Relaxed structures from a DFT study of an O vacancy near the interface of amorphous HfO2 on amorphous In3GaZn2O8

They can include metastable forms and reference structures, such as a clean host or a free molecule. Learned potentials proposed many of the starting structures, and made any amorphous part.

A reaction's end (Ga10H2Hf40In30O159Zn20, charge +2), relaxed in HSE06:
261
Lattice="11 0 0 0 11 0 0 0 26.6804" pbc="T T T"
O 4.337 5.79 0.333
In 1.711 9.253 0.265
O 5.041 0.04 0.526
O 3.469 8.293 0.723
Ga 0.83 4.085 0.752
In 9.645 1.829 0.937
O 10.518 5.411 0.936
Zn 5.048 1.896 1.091
O 0.395 7.807 1.131
O 7.029 5.321 1.427
Zn 6.899 7.408 1.414
O 7.432 9.672 1.461
O 8.852 7.36 1.564
In 9.607 9.397 1.793
In 1.903 0.962 1.913
O 0.589 2.599 1.906
In 4.849 9.525 1.946
O 0.692 10.233 1.906
O 1.936 5.062 1.99
In 3.658 6.535 2.114
Zn 7.212 0.433 2.245
O 3.55 2.182 2.426
Zn 5.908 4.138 2.398
In 8.889 5.296 2.358
Ga 0.726 6.466 2.4
O 9.236 0.422 2.461
O 6.428 2.294 2.501
O 9.173 3.237 2.788
O 5.383 7.637 2.766
O 3.114 10.431 2.913
Zn 3.015 3.833 3.299
O 2.113 7.361 3.275
O 4.608 5.043 3.451
O 5.773 10.716 3.525
O 10.497 5.982 3.676
In 1.533 9.262 3.665
Zn 4.224 0.869 3.808
Zn 7.75 2.457 3.936
O 10.25 9.107 3.908
In 10.998 3.405 3.987
O 0.651 1.34 4.306
O 7.907 5.645 4.264
In 9.952 0.148 4.481
In 5.782 6.566 4.645
In 9.251 7.399 4.718
O 1.842 4.005 4.809
O 8.005 0.675 4.899
O 7.284 8.08 4.925
In 6.628 9.931 5.276
O 3.487 1.389 5.47
O 7.09 3.103 5.676
O 9.819 3.724 5.664
O 3.845 6.911 5.676
O 1.853 9.32 5.717
Ga 8.104 4.673 5.869
In 1.536 1.179 6.216
In 2.604 5.292 6.236
O 4.738 9.756 6.288
O 6.314 5.488 6.357
O 10.652 0.055 6.506
Ga 3.368 8.498 6.459
O 9.906 7.916 6.637
Zn 5.506 3.59 6.835
Ga 4.269 0.459 6.851
In 7.635 1.396 6.865
Zn 0.318 9.2 6.917
O 7.443 10.346 7.179
O 5.595 1.587 7.409
O 3.847 4.264 7.497
O 8.826 5.349 7.489
O 1.018 5.582 7.543
In 10.589 3.997 7.627
O 2.764 0.358 7.881
O 0.84 2.269 7.918
O 9.058 2.255 8.04
Ga 9.085 7.088 8.012
Zn 6.337 6.042 8.15
O 2.89 8.143 8.211
In 10.347 0.607 8.54
O 7.449 7.563 8.774
O 0.568 9.826 8.804
O 6.375 4.077 8.879
Zn 1.619 6.764 8.954
In 7.041 9.71 9.076
Zn 2.148 1.907 9.336
Zn 5.426 1.28 9.401
In 4.322 4.416 9.541
In 2.763 9.832 9.457
O 10.106 7.15 9.592
O 4.986 10.363 9.596
O 7.298 1.062 9.749
In 8.015 3.166 9.678
O 10.006 4.124 9.74
O 5.22 6.382 9.814
O 9.086 9.931 9.781
O 3.999 2.418 9.881
O 2.681 5.617 10.215
Ga 10.684 8.935 10.197
O 10.411 1.126 10.538
O 1.344 7.978 10.607
O 2.325 0.419 10.73
Ga 9.867 5.696 10.695
In 6.865 7.037 10.935
O 6.676 9.07 11.136
O 1.64 2.908 11.189
In 3.77 7.139 11.161
In 8.547 0.456 11.296
O 8.165 5.561 11.387
O 3.555 9.109 11.519
In 10.602 2.941 11.598
H 8.727 8.359 11.613
Ga 5.165 10.087 11.578
O 8.49 2.723 11.701
Zn 0.8 0.343 11.882
In 3.583 1.879 11.907
In 2.054 4.748 12.035
H 8.954 7.748 11.991
O 4.071 4.043 12.079
O 10.91 5.156 12.111
O 10.818 9.617 12.055
O 5.43 0.863 12.228
O 5.442 6.742 12.573
In 1.378 8.285 12.697
Zn 8.055 4.199 12.915
O 2.634 6.557 13.083
O 10.852 1.474 13.205
O 8.141 10.782 13.152
Ga 4.98 5.071 13.272
O 2.598 0.983 13.548
O 5.212 9.813 13.607
O 10.718 7.411 13.693
O 6.412 4.103 13.815
O 1.294 3.978 13.907
In 9.498 9.168 13.853
Zn 6 8.061 14.005
Hf 6.316 0.411 14.246
O 7.895 7.923 14.205
Hf 10.956 5.56 14.342
Zn 3.391 10.321 14.343
O 9.31 4.375 14.387
Hf 1.279 2.172 14.605
O 2.251 8.732 14.554
Zn 9.727 0.82 14.795
O 4.279 5.261 14.98
O 5.193 1.931 15.104
O 10.825 10.152 15.199
Hf 3.117 6.98 15.291
O 7.972 0.445 15.501
Zn 8.239 6.738 15.637
O 4.882 7.935 15.636
O 10.598 2.295 15.737
Hf 5.801 3.896 15.795
O 1.452 5.899 15.761
O 5.614 10.682 16.086
O 2.478 2.459 16.191
O 9.972 5.92 16.172
O 2.806 10.827 16.187
O 7.495 2.837 16.39
Hf 9.308 3.804 16.449
O 6.882 5.487 16.378
Hf 1.212 9.604 16.66
Hf 4.239 1.183 16.816
O 2.325 7.864 17.137
O 7.591 7.934 17.112
Hf 5.755 8.917 17.2
O 4.624 3.387 17.347
Hf 7.761 0.98 17.401
O 10.679 8.219 17.445
O 0.147 4.134 17.569
Hf 0.6 6.381 17.622
O 9.403 10.712 17.741
Hf 2.029 3.334 17.911
O 9.268 2.144 18.199
O 8.651 4.698 18.157
O 5.886 1.262 18.278
Hf 7.063 6.017 18.358
O 5.24 7.391 18.423
Hf 8.968 8.823 18.413
O 1.183 10.643 18.413
O 4.419 9.912 18.489
O 7.141 10.039 18.498
O 3.325 1.857 18.642
O 2.166 5.208 18.683
O 0.892 2.151 19.113
Hf 10.475 0.585 19.235
O 5.973 4.784 19.314
Hf 5.212 2.982 19.441
Hf 10.057 3.718 19.444
O 10.681 5.89 19.498
O 8.303 7.187 19.527
Hf 3.63 8.178 19.473
O 1.531 7.75 19.76
O 9.98 9.491 20.041
Hf 5.853 10.709 20.027
Hf 2.466 0.695 20.094
O 6.819 2.405 20.464
Hf 1.532 5.809 20.638
O 4.482 1.054 20.707
O 9.813 1.982 20.686
O 8.683 4.521 20.697
O 3.628 6.546 20.664
O 2.691 9.755 20.765
O 5.026 9.031 20.891
O 0.61 0.207 20.992
O 0.479 4.017 21.026
O 4.3 3.691 21.15
Hf 9.293 6.353 21.158
Hf 0.689 9.088 21.205
O 7.283 10.616 21.364
O 2.28 1.939 21.711
O 0.11 6.997 21.869
Hf 7.47 3.473 21.962
Hf 0.296 2.166 22.083
O 8.038 7.621 22.104
Hf 4.394 5.495 22.248
O 6.413 5.204 22.388
O 2.251 5.644 22.537
Hf 3.882 9.155 22.632
Hf 4.137 2.16 22.659
Hf 8.206 9.535 22.662
O 1.954 8.573 22.833
O 10.222 9.405 22.807
O 4.203 0.052 23.119
O 8.869 5.38 23.06
O 6.187 2.356 23.229
O 8.883 2.632 23.251
O 4.792 7.387 23.267
O 4.032 4.052 23.642
O 0.584 0.697 23.712
O 0.416 3.268 23.809
Hf 7.267 6.591 23.799
Hf 1.348 6.87 23.831
O 8.615 10.926 24.241
O 7.284 8.654 24.263
Hf 9.708 4.231 24.543
O 3.201 1.835 24.562
Hf 7.53 1.711 24.66
Hf 10.512 10.259 24.689
O 3.747 9.218 24.848
O 6.135 0.207 24.937
O 10.935 5.919 24.915
O 5.754 5.821 25
O 2.813 6.318 25.046
Hf 1.163 1.922 25.25
O 0.59 8.515 25.246
Hf 4.128 0.136 25.268
O 8.028 3.516 25.463
O 8.423 6.245 25.475
Hf 3.845 4.355 25.611
Hf 4.492 7.406 25.597
Hf 7.302 9.905 26.067
O 10.851 0.589 26.187
O 10.587 3.146 26.202
O 9.301 9.161 26.21
O 2.159 3.525 26.279
Zn 6.769 4.704 26.299
O 5.267 3.212 26.407
Hf 10.029 7.123 26.362
O 2.376 0.302 26.505
O 7.95 0.977 26.623
O 6.039 8.324 26.556
